Relaxed structures from a DFT study of As on Si's site next to a vacancy of O in SiO2 (P3221)

They can include metastable forms and reference structures, such as a clean host or a free molecule. Learned potentials proposed many of the starting structures, and made any amorphous part.

A periodic cell (AsO95Si47, charge +1), relaxed in HSE06:
143
Lattice="-12.2981 4.2602 0 -2.4596 -12.7805 0 7.3788 4.2602 10.8321" pbc="T T T"
Si -6.053 -2.026 0.002
Si -1.154 -2.018 0.01
Si -8.539 2.249 0.004
Si -3.564 -6.295 0.092
O -4.642 -10.262 0.609
O -12.041 -5.865 0.55
O -4.609 -1.735 0.649
O -7.128 -6.046 0.669
O -9.53 -1.768 0.65
O -12.002 2.494 0.66
O -7.094 2.508 0.657
O -2.166 -5.914 0.77
O -2.179 -10.948 1.091
O -9.637 -6.716 1.094
O -12.011 -2.489 1.137
O -4.634 1.763 1.139
O -4.65 -6.746 1.176
O -7.067 -2.502 1.161
O -2.161 -2.525 1.16
O -9.545 1.741 1.155
Si -3.657 -10.749 1.779
Si -6.11 -6.521 1.822
Si -11.068 -6.446 1.763
Si -8.52 -2.265 1.806
Si -3.612 -2.259 1.801
Si -10.991 1.99 1.813
Si -6.083 1.996 1.804
Si -1.125 -6.497 1.86
O -1.672 -7.916 2.405
O -11.617 -7.813 2.396
O -9.044 -3.646 2.447
O -4.151 -3.642 2.424
O -1.662 0.636 2.415
O -6.596 -7.91 2.47
O 0.783 -3.646 2.464
O -6.589 0.612 2.452
O -3.551 -9.642 2.935
O -10.986 -5.323 2.913
O -6.027 -5.395 2.969
O -8.452 -1.154 2.973
O 1.402 -1.154 2.973
O -3.524 -1.14 2.959
O -6.008 3.107 2.969
O -1.009 -5.456 3.073
Si -7.543 -8.53 3.618
Si -2.597 -8.521 3.591
Si -5.072 -4.261 3.593
Si -10.004 -4.237 3.598
Si -7.521 -0.01 3.612
Si -2.594 0.01 3.585
Si -9.975 4.261 3.605
Si -0.114 -4.252 3.658
O -8.487 -7.39 4.246
O -3.518 -7.372 4.228
O -5.997 -3.113 4.237
O -3.529 1.154 4.224
O -10.887 -3.066 4.261
O -1.092 -3.128 4.262
O -8.461 1.123 4.26
O 1.378 1.098 4.302
O -1.665 -9.164 4.733
O -4.132 -4.88 4.747
O -1.656 -0.604 4.74
O -8.973 3.635 4.716
O -9.106 -4.905 4.757
O 0.841 -4.826 4.826
O -6.599 -0.624 4.789
O -4.171 3.629 4.794
Si -8.56 -6.273 5.405
Si -3.616 -6.26 5.393
Si 1.317 -6.234 5.444
Si -6.067 -2.011 5.403
Si -1.157 -1.984 5.396
Si -8.526 2.246 5.411
Si -3.61 2.252 5.401
Si 1.305 2.253 5.423
O -7.105 -6.015 6.044
O 0.304 -1.752 6.022
O -2.156 2.514 6.033
O -2.173 -6.019 6.057
O -4.626 -1.766 6.07
O -9.539 -1.749 6.141
O -7.087 2.389 6.129
O 2.758 2.509 6.063
O -4.639 -6.767 6.531
O 0.289 -6.752 6.569
O -7.068 -2.537 6.562
O -2.151 -2.453 6.576
O 2.749 -2.478 6.572
O -4.593 1.715 6.572
O 0.297 1.788 6.59
O -7.089 6.004 6.575
Si -6.085 -6.519 7.187
Si -1.168 -6.52 7.213
Si -8.512 -2.336 7.221
Si 1.279 -2.256 7.194
Si -3.605 -2.243 7.221
Si -1.168 2.022 7.208
Si 3.755 1.986 7.217
Si -6.02 1.973 7.252
O 0.771 -3.638 7.846
O -1.704 0.64 7.837
O 3.229 0.598 7.837
O -1.68 -7.904 7.853
O -9.04 -3.694 7.878
O -4.096 -3.629 7.88
O -4.141 4.89 7.85
O -6.455 0.568 8.004
O -5.988 -5.393 8.344
O 3.945 -5.506 8.448
O -1.105 -5.398 8.37
O -3.57 -1.124 8.388
O 1.331 -1.144 8.357
O -5.964 3.094 8.4
O -1.116 3.136 8.371
O 3.83 3.086 8.396
Si 2.302 -8.556 9.039
Si -5.043 -4.279 9.002
Si -0.169 -4.256 9.005
Si -7.46 -0.085 9.034
Si 2.328 -0.06 8.999
Si -2.61 0.017 9.011
Si -0.148 4.249 9.014
Si -5.046 4.267 9.028
O -6.04 -3.12 9.595
O 1.379 -7.39 9.653
O -1.1 -3.12 9.661
O -3.556 1.139 9.678
O 1.449 1.055 9.744
O -5.994 5.391 9.674
O -1.062 5.398 9.676
O 4.086 -3.368 10
O 3.318 -0.812 10.032
O -1.656 -0.605 10.15
O 0.794 3.583 10.14
O -4.161 -4.887 10.198
O 0.777 -4.884 10.152
O 5.697 3.625 10.205
O -4.101 3.655 10.182
As -6.186 -1.766 10.627
Si 1.276 -6.265 10.803
Si -1.185 -1.994 10.81
Si -3.601 2.272 10.831

A periodic cell (AsO95Si47, net moment 1 μB), relaxed in HSE06:
143
Lattice="-12.2981 4.2602 0 -2.4596 -12.7805 0 7.3788 4.2602 10.8321" pbc="T T T"
Si -8.478 -6.307 0.043
Si -10.975 -2.004 0.007
Si -6.082 -2.006 0.007
O -11.764 -6.347 0.546
O -4.596 -10.302 0.626
O -2.134 -6.07 0.568
O -6.992 -6.048 0.612
O -4.628 -1.754 0.646
O -11.997 2.504 0.642
O -7.092 2.526 0.644
O -9.529 -1.755 0.66
O -2.162 -2.491 1.144
O -2.092 -10.965 1.155
O -4.562 -6.749 1.215
O -11.994 -2.494 1.16
O -7.08 -2.516 1.168
O -9.54 1.749 1.153
O -4.623 1.771 1.151
O -9.36 -6.83 1.291
Si -3.568 -10.762 1.785
Si -10.868 -6.655 1.838
Si -6.035 -6.515 1.825
Si -1.161 -6.507 1.779
Si -8.53 -2.262 1.82
Si -3.609 -2.239 1.797
Si -10.989 2.009 1.799
Si -6.078 2.025 1.797
O -1.68 -7.881 2.439
O 0.778 -3.628 2.444
O -1.613 0.637 2.444
O -6.55 -7.885 2.49
O -9.071 -3.631 2.468
O -4.126 -3.61 2.458
O -6.602 0.651 2.451
O -11.372 -7.994 2.566
O -3.546 -9.635 2.942
O -10.924 -5.446 2.907
O -1.132 -5.358 2.905
O -3.512 -1.108 2.941
O -5.997 -5.373 2.962
O -8.443 -1.137 2.969
O 1.393 -1.136 2.959
O -5.982 3.141 2.956
Si -7.508 -8.515 3.626
Si -2.609 -8.509 3.605
Si -10.031 -4.293 3.582
Si -0.174 -4.255 3.582
Si -5.057 -4.24 3.613
Si -7.519 0.011 3.611
Si -2.566 0.019 3.592
Si -9.965 4.231 3.65
O -11.046 -3.196 4.19
O 1.397 1.142 4.239
O -3.509 1.151 4.236
O -8.445 -7.379 4.272
O -3.537 -7.378 4.272
O -5.992 -3.108 4.269
O -1.091 -3.118 4.253
O -8.47 1.131 4.27
O 0.74 -4.933 4.722
O -1.673 -9.148 4.752
O -9.112 -4.896 4.764
O -4.116 -4.87 4.761
O -6.572 -0.605 4.765
O -1.651 -0.614 4.76
O -4.145 3.621 4.799
O -9.118 3.599 4.867
Si 1.243 -6.328 5.342
Si -8.553 -6.256 5.421
Si -3.62 -6.249 5.423
Si -6.074 -1.986 5.423
Si -1.149 -1.997 5.41
Si -3.626 2.233 5.425
Si 1.3 2.253 5.404
Si -8.556 2.217 5.458
O -9.557 -1.893 5.891
O -7.11 -5.979 6.076
O -2.17 -6.021 6.08
O -4.628 -1.755 6.089
O 0.309 -1.773 6.052
O -7.102 2.464 6.097
O -2.189 2.463 6.109
O 2.747 2.493 6.065
O 0.286 -6.776 6.559
O -4.646 -6.717 6.573
O 2.749 -2.568 6.614
O -7.101 -2.469 6.569
O -2.159 -2.481 6.57
O -4.646 1.696 6.556
O 0.286 1.759 6.558
O -7.094 6.008 6.576
Si -8.598 -2.275 7.124
Si -6.093 -6.464 7.232
Si -1.159 -6.534 7.226
Si -3.606 -2.251 7.234
Si 1.291 -2.275 7.229
Si -6.078 1.967 7.238
Si -1.151 1.989 7.246
Si 3.752 1.995 7.222
O 3.228 -7.891 7.845
O -1.671 -7.917 7.867
O -4.107 -3.627 7.895
O 0.743 -3.641 7.868
O -6.612 0.604 7.921
O -1.619 0.608 7.933
O 3.237 0.619 7.877
O -4.132 4.928 7.878
O 3.618 -5.308 8.172
O -1.076 -5.432 8.4
O -6.024 -5.334 8.379
O -3.523 -1.129 8.391
O 1.369 -1.143 8.376
O -5.962 3.108 8.369
O -1.083 3.123 8.389
O 3.83 3.118 8.375
Si 2.314 -8.526 9.012
Si -0.151 -4.283 9.041
Si -5.091 -4.197 9.046
Si -7.678 -0.055 8.958
Si 2.301 -0.007 9.031
Si -5.047 4.258 9.022
Si -0.15 4.264 9.034
Si -2.569 -0.028 9.071
O -6.046 -3.008 9.598
O 1.379 -7.399 9.678
O -1.088 -3.16 9.709
O 3.751 -3.152 9.676
O -3.518 1.105 9.712
O 1.371 1.134 9.681
O -5.998 5.371 9.687
O -1.071 5.424 9.663
O -4.193 -4.868 10.208
O 0.812 -4.892 10.18
O -1.673 -0.679 10.245
O 3.234 -0.638 10.187
O -4.103 3.625 10.166
O 0.769 3.634 10.2
O 5.722 3.626 10.153
Si 1.318 -6.274 10.83
Si 3.756 -2.017 10.826
As -5.992 -1.669 10.753
Si 6.231 2.255 10.821
Si -1.169 6.539 10.828
